Relaxed crystal structures

Pt2Al3Si (Pn-3m), relaxed in PBEsol:
{"group": "Pn-3m", "origin": 2, "cell": {"a": 5.84}, "sites": [["Pt", "4b", 0, 0, 0], ["Si", "2a", 0.25, 0.25, 0.25], ["Al", "6d", 0.25, 0.75, 0.75]]}

Pt2Ga3Si (Pn-3m), relaxed in r2SCAN:
{"group": "Pn-3m", "origin": 2, "cell": {"a": 5.879}, "sites": [["Pt", "4b", 0, 0, 0], ["Si", "2a", 0.25, 0.25, 0.25], ["Ga", "6d", 0.25, 0.75, 0.75]]}

Li2PtCu (Fm-3m), relaxed in r2SCAN:
{"group": "Fm-3m", "cell": {"a": 5.799}, "sites": [["Pt", "4a", 0, 0, 0], ["Cu", "4b", 0.5, 0.5, 0.5], ["Li", "8c", 0.25, 0.25, 0.25]]}

Li2PtCu (F-43m), relaxed in r2SCAN:
{"group": "F-43m", "cell": {"a": 5.922}, "sites": [["Pt", "4a", 0, 0, 0], ["Li", "4b", 0.5, 0.5, 0.5], ["Cu", "4c", 0.25, 0.25, 0.25], ["Li", "4d", 0.75, 0.75, 0.75]]}

Pt2Al3Si (P4/nmm), relaxed in r2SCAN:
{"group": "P4/nmm", "origin": 2, "cell": {"a": 4.166, "c": 11.585}, "sites": [["Si", "2a", 0.75, 0.25, 0], ["Al", "2b", 0.75, 0.25, 0.5], ["Al", "4f", 0.75, 0.25, 0.2447], ["Pt", "2c", 0.25, 0.25, 0.1108], ["Pt", "2c", 0.25, 0.25, 0.6292]]}

Pt2Al3Si (Pmma), relaxed in r2SCAN:
{"group": "Pmma", "cell": {"a": 8.261, "b": 4.15, "c": 5.841}, "sites": [["Pt", "2a", 0, 0, 0], ["Pt", "2f", 0.25, 0.5, 0.4859], ["Al", "2e", 0.25, 0, 0.7385], ["Al", "4j", 0.0035, 0.5, 0.7504], ["Si", "2e", 0.25, 0, 0.2409]]}

Pt2Al3Si (Cmc21), relaxed in r2SCAN:
{"group": "Cmc2_1", "cell": {"a": 11.736, "b": 5.662, "c": 5.859}, "sites": [["Pt", "8b", 0.1197, 0.7659, 0], ["Al", "8b", 0.2562, 0.0007, 0.2484], ["Si", "4a", 0, 0.1049, 0.1563], ["Al", "4a", 0, 0.411, 0.8378]]}

Pt2Al3Si (R3m), relaxed in r2SCAN:
{"group": "R3m", "cell": {"a": 4.13, "c": 20.356}, "sites": [["Pt", "3a", 0, 0, 0], ["Pt", "3a", 0, 0, 0.4958], ["Si", "3a", 0, 0, 0.1231], ["Al", "3a", 0, 0, 0.373], ["Al", "3a", 0, 0, 0.6213], ["Al", "3a", 0, 0, 0.873]]}
